Relaxed structures: P3221 SiO2(10-10) on P-3m1 Pr2O3(01-11)

3 cells of SiO2(10-10) on 3 of Pr2O3(01-11), with [1-21-3] along [1-213]; the film is strained by +4.9% and −2.6% in the plane and −0.2% along its normal. The learned potential PET-MAD placed the film on the substrate, for up to three pairs of terminations. DFT then relaxed up to 6 Å on each side of the interface, with the rest of the substrate held and the rest of the film rigid, and the same atoms of each slab alone.

The interface (153 O, 42 Pr and 45 Si atoms), relaxed in r2SCAN+rVV10:
240
Lattice="-1.9409 6.9046 0 -11.6454 0 0 0 0 56" pbc="T T F"
O -9.705 5.916 7.095
O -5.823 5.916 7.095
O -1.941 5.916 7.095
Pr -11.648 4.766 7.709
Pr -7.766 4.766 7.709
Pr -3.885 4.766 7.709
O -9.703 2.801 8.121
O -5.821 2.801 8.121
O -1.939 2.801 8.121
Pr -11.646 1.032 8.249
Pr -7.764 1.032 8.249
Pr -3.883 1.032 8.249
O -11.644 6.829 8.927
O -7.762 6.829 8.927
O -3.881 6.829 8.927
O -11.645 4.283 9.99
O -7.763 4.283 9.99
O -3.881 4.283 9.99
Pr -9.705 3.117 10.643
Pr -5.824 3.117 10.643
Pr -1.942 3.117 10.643
O -11.646 1.281 10.84
O -7.764 1.281 10.84
O -3.882 1.281 10.84
Pr -11.645 6.363 11.209
Pr -7.763 6.363 11.209
Pr -3.881 6.363 11.209
O -9.703 5.23 11.868
O -5.821 5.23 11.868
O -1.939 5.23 11.868
O -9.704 2.6 12.995
O -5.823 2.6 12.995
O -1.941 2.6 12.995
Pr -11.645 1.487 13.657
Pr -7.764 1.487 13.657
Pr -3.882 1.487 13.657
O -11.645 6.547 13.912
O -7.764 6.547 13.912
O -3.882 6.547 13.912
Pr -9.704 4.702 14.167
Pr -5.823 4.702 14.167
Pr -1.941 4.702 14.167
O -11.645 3.59 14.83
O -7.764 3.59 14.83
O -3.882 3.59 14.83
O -11.645 0.963 15.931
O -7.764 0.963 15.931
O -3.882 0.963 15.931
Pr -11.645 6.755 16.594
Pr -7.764 6.755 16.594
Pr -3.882 6.755 16.594
O -9.704 4.91 16.848
O -5.823 4.91 16.848
O -1.941 4.91 16.848
Pr -11.645 3.066 17.103
Pr -7.764 3.066 17.103
Pr -3.882 3.066 17.103
O -9.704 1.953 17.766
O -5.823 1.953 17.766
O -1.941 1.953 17.766
O -11.645 6.231 18.867
O -7.764 6.231 18.867
O -3.882 6.231 18.867
Pr -9.704 5.118 19.53
Pr -5.823 5.118 19.53
Pr -1.941 5.118 19.53
O -11.645 3.273 19.785
O -7.764 3.273 19.785
O -3.882 3.273 19.785
Pr -9.704 1.429 20.04
Pr -5.823 1.429 20.04
Pr -1.941 1.429 20.04
O -11.645 0.316 20.702
O -7.764 0.316 20.702
O -3.882 0.316 20.702
O -9.726 4.495 21.826
O -5.821 4.476 21.779
O -1.869 4.51 21.801
Pr -3.842 3.391 22.493
Pr -7.764 3.405 22.554
Pr -11.658 3.427 22.668
O -1.932 1.618 22.788
O -5.825 1.618 22.893
Pr -5.784 6.604 22.948
O -9.728 1.611 23.014
Pr -9.668 6.618 23.012
Pr -1.9 6.637 22.974
O -3.829 5.47 23.508
O -7.721 5.472 23.611
O -11.603 5.521 23.805
O -3.848 3.046 24.898
O -7.832 3.051 24.951
O -11.725 3.015 25.086
O -0.11 0.081 25.325
O -5.649 6.676 25.333
O -9.438 6.9 25.395
Pr -9.79 1.746 25.529
Pr -5.868 1.898 25.516
Pr -2.03 1.683 25.601
Pr -3.847 5.2 25.802
Pr -7.728 5.241 25.908
Pr -11.574 5.193 26.129
O -9.546 3.908 26.969
O -5.884 4.053 27.022
O -1.952 4.942 27.279
O -4.611 1.352 27.36
O -9.348 0.143 27.584
O -1.589 1.578 27.79
O -6.887 0.695 28.379
O -4.172 5.389 28.41
O -11.479 3.379 28.496
Si -9.857 3.501 28.519
Si -5.666 4.734 28.486
Si -5.256 0.617 28.597
O -6.802 5.908 28.57
Si -8.47 0.701 28.807
Si -2.596 5.05 28.756
O -8.998 2.233 29
Si -1.187 2.547 28.966
O -2.355 3.601 29.424
O -9.462 4.698 29.5
O -5.665 3.784 29.769
O -2.122 6.197 29.781
O -4.873 1.254 30.032
O -0.779 1.812 30.338
O -10.501 6.878 30.278
Si -5.391 2.571 30.811
Si -10.068 5.403 30.818
Si -0.744 0.314 30.903
O -6.859 2.286 31.411
O -11.378 4.631 31.377
O -4.183 6.802 31.387
O -4.292 2.901 31.948
O -8.87 5.3 31.909
O -11.331 0.399 32.117
O -9.262 2.06 32.51
O -2.133 4.326 32.508
O -6.647 6.612 32.514
Si -12.173 4.264 32.742
Si -5.04 6.555 32.744
Si -7.663 1.953 32.76
Si -10.713 1.572 33.053
Si -3.596 3.873 33.053
Si -8.125 6.175 33.053
O -7.213 0.491 33.27
O -11.742 2.792 33.27
O -4.625 5.094 33.27
O -2.647 0.713 33.869
O -7.176 3.015 33.869
O -11.705 5.316 33.869
O -10.509 0.852 34.482
O -3.393 3.154 34.482
O -7.922 5.455 34.482
Si -3.156 1.664 35.06
Si -7.685 3.966 35.06
Si -12.213 6.267 35.06
O -4.579 1.118 35.602
O -9.108 3.42 35.602
O -1.991 5.721 35.602
O -2.014 1.702 36.205
O -6.543 4.003 36.205
O -11.072 6.305 36.205
O -6.989 0.894 36.722
O -11.518 3.195 36.722
O -4.401 5.497 36.722
Si -5.387 0.804 36.963
Si -9.916 3.106 36.963
Si -2.799 5.407 36.963
Si -8.449 0.421 37.265
Si -1.332 2.723 37.265
Si -5.861 5.024 37.265
O -9.477 1.641 37.482
O -2.361 3.943 37.482
O -6.89 6.245 37.482
O -4.912 1.864 38.081
O -9.44 4.165 38.081
O -2.324 6.467 38.081
O -1.128 2.003 38.694
O -5.657 4.305 38.694
O -10.186 6.606 38.694
Si -0.891 0.513 39.272
Si -5.42 2.815 39.272
Si -9.949 5.117 39.272
O -6.844 2.269 39.813
O -11.373 4.571 39.813
O -4.256 6.872 39.813
O -11.396 0.551 40.417
O -4.279 2.852 40.417
O -8.808 5.154 40.417
O -9.254 2.045 40.934
O -2.137 4.346 40.934
O -6.666 6.648 40.934
Si -7.651 1.955 41.175
Si -12.18 4.256 41.175
Si -5.064 6.558 41.175
Si -10.713 1.572 41.477
Si -3.596 3.873 41.477
Si -8.125 6.175 41.477
O -7.213 0.491 41.694
O -11.742 2.792 41.694
O -4.625 5.094 41.694
O -2.647 0.713 42.293
O -7.176 3.015 42.293
O -11.705 5.316 42.293
O -10.499 0.854 42.909
O -3.382 3.156 42.909
O -7.911 5.457 42.909
Si -3.177 1.66 43.478
Si -7.706 3.962 43.478
Si -12.235 6.263 43.478
O -4.609 1.14 44.024
O -9.138 3.442 44.024
O -2.022 5.743 44.024
O -2.062 1.656 44.648
O -6.591 3.958 44.648
O -11.12 6.259 44.648
O -6.973 0.729 45.161
O -11.502 3.03 45.161
O -4.385 5.332 45.161
Si -5.372 0.754 45.392
Si -9.901 3.056 45.392
Si -2.784 5.357 45.392
Si -8.447 0.341 45.704
Si -1.33 2.642 45.704
Si -5.859 4.944 45.704
O -9.363 1.638 45.913
O -2.246 3.94 45.913
O -6.775 6.241 45.913
O -5.007 1.861 46.521
O -9.536 4.163 46.521
O -2.419 6.464 46.521
O -1.239 1.917 47.148
O -5.768 4.219 47.148
O -10.296 6.52 47.148
Si -1.295 0.391 47.637
Si -5.823 2.693 47.637
Si -10.352 4.994 47.637
O -6.576 2.141 48.819
O -11.104 4.442 48.819
O -3.988 6.744 48.819

The strained slab of P3221 SiO2(10-10) alone (90 O and 45 Si atoms), relaxed in r2SCAN+rVV10:
135
Lattice="-1.9409 6.9046 0 -11.6454 0 0 0 0 34.56" pbc="T T F"
O -6.682 0.293 7.074
O -11.165 2.769 7.084
O -6.432 3.272 7.123
O -4.085 4.893 7.092
Si -5.637 4.479 7.596
O -8.902 1.6 8.008
O -6.421 5.845 8.05
Si -7.992 0.3 8.075
O -2.08 3.237 8.101
Si -12.321 2.413 8.217
Si -5.567 0.077 8.273
Si -9.972 2.774 8.269
Si -3.175 4.4 8.339
O -1.075 0.88 8.49
O -10.805 5.942 8.505
O -9.167 4.059 8.773
O -4.795 1.358 8.879
O -4.715 3.938 9.119
O -2.426 5.469 9.244
O -11.17 2.555 9.404
O -8.808 6.799 9.369
Si -9.85 5.184 9.776
Si -0.812 0.032 9.864
Si -5.166 2.52 9.928
O -6.682 2.387 10.473
O -11.242 4.765 10.543
O -4.248 6.848 10.47
O -11.379 0.447 11.02
O -4.12 2.624 11.145
O -8.788 5.073 11.085
O -9.153 1.886 11.521
O -2.042 4.208 11.576
O -6.596 6.553 11.556
Si -7.545 1.887 11.795
Si -12.06 4.197 11.792
Si -5.003 6.483 11.83
Si -10.638 1.487 12.113
Si -3.521 3.788 12.113
Si -8.05 6.09 12.113
O -7.138 0.406 12.33
O -11.667 2.707 12.33
O -4.55 5.009 12.33
O -2.572 0.628 12.929
O -7.101 2.93 12.929
O -11.629 5.231 12.929
O -10.434 0.767 13.542
O -3.318 3.069 13.542
O -7.846 5.37 13.542
Si -3.081 1.579 14.12
Si -7.609 3.881 14.12
Si -12.138 6.182 14.12
O -4.504 1.033 14.661
O -9.033 3.335 14.661
O -1.916 5.636 14.661
O -1.939 1.617 15.264
O -6.468 3.918 15.264
O -10.997 6.22 15.264
O -6.914 0.809 15.782
O -11.443 3.11 15.782
O -4.326 5.412 15.782
Si -5.312 0.719 16.023
Si -9.841 3.021 16.023
Si -2.724 5.322 16.023
Si -8.373 0.336 16.325
Si -1.257 2.638 16.325
Si -5.786 4.939 16.325
O -9.402 1.557 16.541
O -2.286 3.858 16.541
O -6.814 6.16 16.541
O -4.836 1.779 17.141
O -9.365 4.08 17.141
O -2.248 6.382 17.141
O -1.053 1.918 17.753
O -5.582 4.22 17.753
O -10.111 6.521 17.753
Si -0.816 0.429 18.332
Si -5.345 2.73 18.332
Si -9.874 5.032 18.332
O -6.769 2.184 18.873
O -11.297 4.486 18.873
O -4.181 6.787 18.873
O -11.32 0.466 19.476
O -4.204 2.768 19.476
O -8.732 5.069 19.476
O -9.178 1.96 19.994
O -2.062 4.261 19.994
O -6.591 6.563 19.994
Si -7.576 1.87 20.235
Si -12.105 4.171 20.235
Si -4.988 6.473 20.235
Si -10.638 1.487 20.537
Si -3.521 3.788 20.537
Si -8.05 6.09 20.537
O -7.138 0.406 20.753
O -11.667 2.707 20.753
O -4.55 5.009 20.753
O -2.572 0.628 21.352
O -7.101 2.93 21.352
O -11.629 5.231 21.352
O -10.424 0.769 21.968
O -3.307 3.071 21.968
O -7.836 5.372 21.968
Si -3.102 1.575 22.537
Si -7.631 3.877 22.537
Si -12.16 6.178 22.537
O -4.534 1.055 23.084
O -9.063 3.357 23.084
O -1.946 5.658 23.084
O -1.987 1.571 23.708
O -6.516 3.873 23.708
O -11.044 6.174 23.708
O -6.898 0.644 24.221
O -11.426 2.945 24.221
O -4.31 5.247 24.221
Si -5.297 0.669 24.451
Si -9.826 2.971 24.451
Si -2.709 5.272 24.451
Si -8.372 0.256 24.763
Si -1.255 2.557 24.763
Si -5.784 4.859 24.763
O -9.288 1.553 24.973
O -2.171 3.855 24.973
O -6.7 6.156 24.973
O -4.931 1.776 25.58
O -9.46 4.078 25.58
O -2.344 6.38 25.58
O -1.164 1.832 26.207
O -5.692 4.134 26.207
O -10.221 6.435 26.207
Si -1.219 0.306 26.697
Si -5.748 2.608 26.697
Si -10.277 4.909 26.697
O -6.5 2.056 27.878
O -11.029 4.357 27.878
O -3.913 6.659 27.878
